Relaxed structures from a DFT study of the step O-H* + HfCl4 → O-HfCl3* + HCl on dried amorphous SiO2, with strained, exposed Si and 1.4 free OH per nm²

They can include metastable forms, forms that only their symmetry keeps from distorting, and reference structures, such as a clean host or a free molecule. Many lattices were held, and may come from another functional. Learned potentials proposed many of the starting structures, and made any amorphous part.

A slab (8 H, 58 O and 29 Si atoms), relaxed in r2SCAN+rVV10 with the first 34 atoms held:
95
Lattice="12.0481 0 0 -0.1842 12.0409 0 0 0 20" pbc="T T F"
H 6.495 8.504 4.75
H 5.891 4.253 4.939
H 1.397 2.37 4.971
H 11.44 11.547 4.986
O 0.269 11.591 5.368
O 0.771 2.226 5.683
O 8.161 3.645 5.842
H 10.633 4.226 5.962
Si 6.606 3.958 6.186
Si 6.571 8.685 6.199
Si 0.771 0.764 6.404
O 7.192 10.182 6.494
H 2.94 4.14 6.634
Si 9.444 3.98 6.777
O 7.549 7.546 6.842
O 5.076 8.57 6.836
O 5.941 2.668 6.898
O 2.237 0.405 6.96
O 6.488 5.182 7.231
O 9.145 0.083 7.454
O 11.695 0.874 7.534
O 9.067 5.368 7.56
O 3.884 10.753 7.625
O 9.703 2.679 7.701
Si 7.654 6.183 7.718
Si 7.948 10.878 7.751
Si 3.326 0.06 8.097
Si 10.2 1.178 8.051
Si 4.285 9.267 8.062
O 8.806 9.659 8.397
O 2.968 8.441 8.585
O 6.863 11.426 8.851
O 5.329 9.28 9.312
O 2.308 11.819 9.435
Si 2.983 4.295 8.105
O 3.071 5.887 8.272
O 4.484 1.142 8.402
Si 5.342 2.505 8.384
O 4.34 3.7 8.758
O 1.75 3.64 8.955
O 7.388 6.404 9.301
O 6.599 2.631 9.392
Si 2.863 7.041 9.356
O 10.458 1.072 9.62
O 1.408 6.796 10.029
Si 9.113 9.526 10.026
O 9.171 3.242 10.295
O 4.1 7.12 10.417
Si 7.069 11.62 10.434
Si 7.734 2.516 10.512
Si 1.374 3.322 10.514
O 9.017 7.994 10.532
O 10.53 10.164 10.471
O 8.116 0.935 10.631
O 11.813 3.157 10.623
Si 10.46 2.295 10.672
Si 5.051 8.42 10.706
Si 7.739 7.009 10.76
O 7.957 10.337 10.836
Si 2.03 0.293 10.913
O 2.096 1.933 10.979
O 0.312 11.914 11.246
O 6.458 7.875 11.277
O 1.783 4.625 11.431
O 5.788 11.918 11.393
Si 1.205 6.165 11.516
O 4.314 9.386 11.763
Si 11.337 10.758 11.757
O 7.206 2.985 11.937
O 8.067 5.894 11.888
O 2.824 11.636 12.006
O 10.226 1.593 12.089
O 11.739 6.11 12.1
O 0.222 9.556 12.312
O 1.942 7.305 12.44
Si 3.606 10.433 12.776
O 10.246 11.323 12.883
Si 6.255 0.077 13.029
Si 9.323 0.519 12.966
O 7.688 11.705 13.076
Si 1.197 8.576 13.17
Si 7.524 2.651 13.498
Si 8.247 5.691 13.509
O 2.468 9.556 13.622
O 4.851 11.168 13.618
O 6.247 1.577 13.732
Si 11.401 6.347 13.699
O 9.79 6.145 13.852
O 8.812 1.747 13.981
O 7.841 4.17 14.028
O 0.083 7.781 14.116
H 7.236 7.573 14.178
O 7.22 6.627 14.336
O 0.097 5.25 14.634
H 11.715 4.401 14.755

A slab (8 H, 58 O and 29 Si atoms), relaxed in rev-vdW-DF2 with the first 34 atoms held:
95
Lattice="12.0481 0 0 -0.1842 12.0409 0 0 0 20" pbc="T T F"
H 6.495 8.504 4.75
H 5.891 4.253 4.939
H 1.397 2.37 4.971
H 11.44 11.547 4.986
O 0.269 11.591 5.368
O 0.771 2.226 5.683
O 8.161 3.645 5.842
H 10.633 4.226 5.962
Si 6.606 3.958 6.186
Si 6.571 8.685 6.199
Si 0.771 0.764 6.404
O 7.192 10.182 6.494
H 2.94 4.14 6.634
Si 9.444 3.98 6.777
O 7.549 7.546 6.842
O 5.076 8.57 6.836
O 5.941 2.668 6.898
O 2.237 0.405 6.96
O 6.488 5.182 7.231
O 9.145 0.083 7.454
O 11.695 0.874 7.534
O 9.067 5.368 7.56
O 3.884 10.753 7.625
O 9.703 2.679 7.701
Si 7.654 6.183 7.718
Si 7.948 10.878 7.751
Si 3.326 0.06 8.097
Si 10.2 1.178 8.051
Si 4.285 9.267 8.062
O 8.806 9.659 8.397
O 2.968 8.441 8.585
O 6.863 11.426 8.851
O 5.329 9.28 9.312
O 2.308 11.819 9.435
Si 2.965 4.29 8.106
O 3.015 5.896 8.254
O 4.492 1.143 8.423
Si 5.343 2.519 8.4
O 4.339 3.725 8.785
O 1.728 3.614 8.954
O 7.377 6.39 9.316
O 6.609 2.655 9.41
Si 2.842 7.04 9.37
O 10.461 1.068 9.635
Si 9.122 9.518 10.035
O 1.38 6.819 10.069
O 9.176 3.263 10.328
O 4.103 7.09 10.422
Si 1.389 3.319 10.539
O 9.046 7.972 10.543
O 10.547 10.166 10.477
Si 7.062 11.615 10.451
Si 7.732 2.531 10.552
O 8.118 0.937 10.673
Si 10.465 2.294 10.701
O 11.819 3.173 10.666
Si 5.05 8.407 10.716
Si 7.749 6.992 10.782
Si 2.046 0.288 10.933
O 7.953 10.32 10.86
O 2.133 1.935 11.014
O 6.467 7.874 11.309
O 0.317 11.921 11.276
O 5.773 11.909 11.422
O 1.824 4.627 11.454
Si 1.211 6.162 11.565
O 4.299 9.363 11.789
Si 11.346 10.747 11.788
O 8.078 5.876 11.926
O 7.19 3.005 11.985
O 2.84 11.632 12.039
O 10.244 1.59 12.132
O 11.738 6.09 12.165
O 0.233 9.53 12.337
O 1.968 7.289 12.504
Si 3.61 10.417 12.821
O 10.255 11.301 12.935
Si 9.328 0.511 13.01
Si 6.253 0.066 13.072
O 7.691 11.681 13.123
Si 1.205 8.563 13.234
Si 7.515 2.655 13.555
Si 8.227 5.704 13.567
O 2.472 9.557 13.699
O 4.86 11.14 13.679
O 6.23 1.573 13.786
Si 11.399 6.333 13.777
O 9.775 6.159 13.937
O 8.817 1.748 14.037
O 7.819 4.179 14.111
H 7.184 7.606 14.189
O 0.088 7.776 14.198
O 7.175 6.653 14.372
O 0.091 5.224 14.724
H 11.688 4.376 14.856

A slab (8 H, 58 O and 29 Si atoms), relaxed in PBEsol with the first 34 atoms held:
95
Lattice="12.0481 0 0 -0.1842 12.0409 0 0 0 20" pbc="T T F"
H 6.495 8.504 4.75
H 5.891 4.253 4.939
H 1.397 2.37 4.971
H 11.44 11.547 4.986
O 0.269 11.591 5.368
O 0.771 2.226 5.683
O 8.161 3.645 5.842
H 10.633 4.226 5.962
Si 6.606 3.958 6.186
Si 6.571 8.685 6.199
Si 0.771 0.764 6.404
O 7.192 10.182 6.494
H 2.94 4.14 6.634
Si 9.444 3.98 6.777
O 7.549 7.546 6.842
O 5.076 8.57 6.836
O 5.941 2.668 6.898
O 2.237 0.405 6.96
O 6.488 5.182 7.231
O 9.145 0.083 7.454
O 11.695 0.874 7.534
O 9.067 5.368 7.56
O 3.884 10.753 7.625
O 9.703 2.679 7.701
Si 7.654 6.183 7.718
Si 7.948 10.878 7.751
Si 3.326 0.06 8.097
Si 10.2 1.178 8.051
Si 4.285 9.267 8.062
O 8.806 9.659 8.397
O 2.968 8.441 8.585
O 6.863 11.426 8.851
O 5.329 9.28 9.312
O 2.308 11.819 9.435
Si 2.982 4.291 8.116
O 3.039 5.896 8.261
O 4.485 1.146 8.402
Si 5.346 2.511 8.395
O 4.356 3.723 8.786
O 1.748 3.624 8.965
O 7.384 6.388 9.313
O 6.611 2.599 9.406
Si 2.85 7.04 9.371
O 10.461 1.06 9.631
Si 9.113 9.515 10.031
O 1.388 6.806 10.06
O 9.172 3.245 10.31
O 4.097 7.101 10.432
Si 7.737 2.506 10.545
Si 1.382 3.322 10.537
O 9.036 7.973 10.535
O 10.54 10.151 10.471
Si 7.064 11.604 10.451
O 11.813 3.177 10.64
O 8.135 0.916 10.701
Si 10.467 2.29 10.688
Si 5.046 8.414 10.712
Si 7.741 6.999 10.777
Si 2.033 0.288 10.925
O 7.946 10.309 10.858
O 2.107 1.932 11.013
O 6.457 7.872 11.296
O 0.309 11.91 11.257
O 5.769 11.908 11.406
O 1.813 4.623 11.458
Si 1.216 6.162 11.559
O 4.307 9.373 11.786
Si 11.333 10.748 11.775
O 8.071 5.893 11.926
O 7.183 3.008 11.959
O 2.828 11.636 12.028
O 10.258 1.598 12.123
O 11.75 6.087 12.166
O 0.217 9.542 12.344
O 1.967 7.301 12.484
Si 3.605 10.426 12.805
O 10.23 11.307 12.897
Si 9.307 0.517 12.961
Si 6.248 0.072 13.051
O 7.678 11.678 13.108
Si 1.201 8.571 13.215
Si 7.512 2.651 13.523
Si 8.241 5.696 13.558
O 2.469 9.561 13.675
O 4.848 11.159 13.66
O 6.225 1.578 13.758
Si 11.412 6.338 13.771
O 9.789 6.145 13.915
O 8.807 1.745 13.998
O 7.825 4.17 14.078
O 0.096 7.782 14.184
H 7.269 7.59 14.281
O 7.207 6.629 14.397
O 0.093 5.252 14.743
H 11.678 4.411 14.885

A slab (3 Cl, 7 H, 1 Hf, 58 O and 29 Si atoms), relaxed in r2SCAN+rVV10 with the first 34 atoms held:
98
Lattice="12.0481 0 0 -0.1842 12.0409 0 0 0 23" pbc="T T F"
H 6.495 8.504 4.75
H 5.891 4.253 4.939
H 1.397 2.37 4.971
H 11.44 11.547 4.986
O 0.269 11.591 5.368
O 0.771 2.226 5.683
O 8.161 3.645 5.842
H 10.633 4.226 5.962
Si 6.606 3.958 6.186
Si 6.571 8.685 6.199
Si 0.771 0.764 6.404
O 7.192 10.182 6.494
H 2.94 4.14 6.634
Si 9.444 3.98 6.777
O 7.549 7.546 6.842
O 5.076 8.57 6.836
O 5.941 2.668 6.897
O 2.237 0.405 6.96
O 6.488 5.182 7.231
O 9.145 0.083 7.454
O 11.695 0.874 7.534
O 9.067 5.368 7.56
O 3.884 10.753 7.625
O 9.703 2.679 7.701
Si 7.654 6.183 7.718
Si 7.948 10.878 7.75
Si 3.326 0.06 8.097
Si 10.2 1.178 8.051
Si 4.285 9.267 8.062
O 8.806 9.659 8.397
O 2.968 8.441 8.585
O 6.863 11.426 8.851
O 5.329 9.28 9.312
O 2.308 11.819 9.435
Si 2.981 4.299 8.103
O 3.102 5.892 8.254
O 4.489 1.138 8.4
Si 5.34 2.504 8.385
O 4.327 3.69 8.76
O 1.738 3.679 8.964
O 7.397 6.402 9.306
Si 2.881 7.036 9.344
O 6.588 2.654 9.399
O 10.459 1.073 9.62
O 1.419 6.777 9.999
Si 9.11 9.532 10.028
O 9.164 3.25 10.286
O 4.104 7.119 10.417
Si 7.067 11.626 10.432
Si 7.729 2.523 10.511
Si 1.36 3.324 10.515
O 9.021 8 10.536
O 10.523 10.177 10.479
O 8.107 0.944 10.605
O 11.803 3.154 10.626
Si 10.446 2.296 10.671
Si 5.055 8.421 10.707
Si 7.746 7.009 10.766
O 7.951 10.34 10.838
Si 2.029 0.298 10.911
O 2.102 1.94 10.957
O 0.31 11.921 11.243
O 6.461 7.872 11.278
O 5.788 11.924 11.394
O 1.75 4.624 11.459
Si 1.194 6.176 11.487
O 4.315 9.387 11.763
Si 11.332 10.773 11.764
O 7.217 2.981 11.947
O 8.085 5.905 11.905
O 11.713 6.153 12.04
O 2.824 11.639 12.003
O 10.191 1.597 12.083
O 0.214 9.563 12.315
O 1.928 7.309 12.42
Si 3.607 10.437 12.772
O 10.253 11.335 12.9
Si 6.255 0.084 13.03
Si 9.327 0.527 12.99
O 7.69 11.715 13.073
Si 1.194 8.583 13.161
Si 7.529 2.652 13.51
Si 8.264 5.688 13.526
Si 11.405 6.349 13.645
O 2.467 9.554 13.614
O 4.851 11.171 13.616
O 6.247 1.58 13.738
O 9.815 6.134 13.872
O 8.812 1.747 14.008
O 7.842 4.173 14.037
O 0.081 7.773 14.108
Cl 0.855 1.798 14.156
H 7.312 7.584 14.243
O 7.257 6.634 14.365
Cl 3.512 4.514 14.528
O 0.134 5.168 14.453
Hf 1.365 3.864 15.09
Cl 1.162 3.744 17.388

A slab (3 Cl, 7 H, 1 Hf, 58 O and 29 Si atoms), relaxed in rev-vdW-DF2 with the first 34 atoms held:
98
Lattice="12.0481 0 0 -0.1842 12.0409 0 0 0 23" pbc="T T F"
H 6.495 8.504 4.75
H 5.891 4.253 4.939
H 1.397 2.37 4.971
H 11.44 11.547 4.986
O 0.269 11.591 5.368
O 0.771 2.226 5.683
O 8.161 3.645 5.842
H 10.633 4.226 5.962
Si 6.606 3.958 6.186
Si 6.571 8.685 6.199
Si 0.771 0.764 6.404
O 7.192 10.182 6.494
H 2.94 4.14 6.634
Si 9.444 3.98 6.777
O 7.549 7.546 6.842
O 5.076 8.57 6.836
O 5.941 2.668 6.897
O 2.237 0.405 6.96
O 6.488 5.182 7.231
O 9.145 0.083 7.454
O 11.695 0.874 7.534
O 9.067 5.368 7.56
O 3.884 10.753 7.625
O 9.703 2.679 7.701
Si 7.654 6.183 7.718
Si 7.948 10.878 7.75
Si 3.326 0.06 8.097
Si 10.2 1.178 8.051
Si 4.285 9.267 8.062
O 8.806 9.659 8.397
O 2.968 8.441 8.585
O 6.863 11.426 8.851
O 5.329 9.28 9.312
O 2.308 11.819 9.435
Si 2.963 4.293 8.104
O 3.042 5.9 8.236
O 4.497 1.139 8.422
Si 5.342 2.519 8.401
O 4.327 3.716 8.786
O 1.716 3.646 8.962
O 7.384 6.387 9.32
O 6.599 2.677 9.416
Si 2.857 7.035 9.357
O 10.462 1.068 9.635
O 1.389 6.804 10.038
Si 9.119 9.523 10.037
O 9.172 3.269 10.321
O 4.106 7.088 10.422
Si 7.06 11.619 10.45
Si 1.377 3.32 10.54
O 9.048 7.977 10.546
O 10.541 10.176 10.484
O 8.109 0.944 10.648
Si 7.728 2.536 10.552
Si 10.453 2.293 10.702
O 11.811 3.169 10.674
Si 5.054 8.407 10.717
Si 7.756 6.992 10.787
Si 2.045 0.292 10.932
O 7.947 10.322 10.861
O 2.137 1.941 10.998
O 6.468 7.869 11.31
O 0.315 11.926 11.274
O 5.772 11.913 11.424
O 1.796 4.625 11.478
Si 1.2 6.172 11.534
O 4.301 9.362 11.789
Si 11.342 10.758 11.795
O 8.097 5.885 11.939
O 7.202 2.999 11.995
O 2.839 11.632 12.036
O 10.212 1.59 12.128
O 11.713 6.127 12.105
O 0.225 9.534 12.341
O 1.955 7.29 12.486
Si 3.611 10.419 12.819
Si 9.332 0.514 13.034
O 10.261 11.307 12.951
Si 6.253 0.071 13.074
O 7.692 11.687 13.119
Si 1.202 8.568 13.226
Si 7.522 2.652 13.567
Si 8.246 5.697 13.58
Si 11.407 6.329 13.723
O 2.472 9.551 13.694
O 4.86 11.142 13.679
O 6.231 1.574 13.793
O 9.803 6.14 13.954
O 8.818 1.743 14.064
O 7.822 4.178 14.117
H 7.245 7.613 14.231
O 0.087 7.764 14.19
Cl 0.894 1.756 14.303
O 7.212 6.657 14.395
O 0.132 5.137 14.541
Cl 3.527 4.507 14.58
Hf 1.389 3.85 15.198
Cl 1.228 3.778 17.509

A slab (3 Cl, 7 H, 1 Hf, 58 O and 29 Si atoms), relaxed in PBEsol with the first 34 atoms held:
98
Lattice="12.0481 0 0 -0.1842 12.0409 0 0 0 23" pbc="T T F"
H 6.495 8.504 4.75
H 5.891 4.253 4.939
H 1.397 2.37 4.971
H 11.44 11.547 4.986
O 0.269 11.591 5.368
O 0.771 2.226 5.683
O 8.161 3.645 5.842
H 10.633 4.226 5.962
Si 6.606 3.958 6.186
Si 6.571 8.685 6.199
Si 0.771 0.764 6.404
O 7.192 10.182 6.494
H 2.94 4.14 6.634
Si 9.444 3.98 6.777
O 7.549 7.546 6.842
O 5.076 8.57 6.836
O 5.941 2.668 6.897
O 2.237 0.405 6.96
O 6.488 5.182 7.231
O 9.145 0.083 7.454
O 11.695 0.874 7.534
O 9.067 5.368 7.56
O 3.884 10.753 7.625
O 9.703 2.679 7.701
Si 7.654 6.183 7.718
Si 7.948 10.878 7.75
Si 3.326 0.06 8.097
Si 10.2 1.178 8.051
Si 4.285 9.267 8.062
O 8.806 9.659 8.397
O 2.968 8.441 8.585
O 6.863 11.426 8.851
O 5.329 9.28 9.312
O 2.308 11.819 9.435
Si 2.987 4.291 8.116
O 3.056 5.896 8.254
O 4.488 1.142 8.403
Si 5.349 2.508 8.394
O 4.357 3.718 8.787
O 1.75 3.638 8.972
O 7.387 6.387 9.314
O 6.616 2.594 9.4
Si 2.858 7.038 9.365
O 10.453 1.056 9.631
O 1.393 6.797 10.045
Si 9.115 9.515 10.03
O 9.171 3.243 10.314
O 4.098 7.1 10.432
Si 7.734 2.508 10.548
Si 1.378 3.318 10.538
O 9.038 7.973 10.535
O 10.544 10.148 10.466
Si 7.063 11.603 10.453
O 11.811 3.17 10.631
O 8.127 0.918 10.716
Si 10.464 2.285 10.691
Si 5.047 8.414 10.713
Si 7.743 6.999 10.778
Si 2.031 0.286 10.926
O 7.951 10.312 10.858
O 2.109 1.93 11.009
O 6.459 7.872 11.295
O 0.306 11.908 11.253
O 5.765 11.897 11.407
O 1.799 4.619 11.473
Si 1.209 6.162 11.542
O 4.303 9.368 11.786
Si 11.326 10.751 11.773
O 8.077 5.897 11.931
O 7.168 3.024 11.953
O 2.823 11.629 12.027
O 10.26 1.59 12.122
O 11.733 6.095 12.13
O 0.207 9.542 12.347
O 1.951 7.295 12.481
Si 3.602 10.423 12.806
O 10.218 11.301 12.891
Si 9.3 0.517 12.96
Si 6.244 0.067 13.052
O 7.672 11.672 13.117
Si 1.193 8.571 13.211
Si 7.499 2.657 13.515
Si 8.239 5.696 13.563
O 6.215 1.579 13.745
Si 11.4 6.338 13.731
O 2.464 9.552 13.672
O 4.844 11.155 13.662
O 9.791 6.156 13.923
O 8.793 1.75 13.983
O 7.812 4.175 14.077
O 0.082 7.772 14.178
H 7.314 7.598 14.323
O 7.215 6.637 14.403
O 0.067 5.173 14.625
Cl 0.884 1.826 14.716
Hf 1.063 3.928 15.664
Cl 3.269 4.597 15.679
Cl 0.236 3.908 17.817
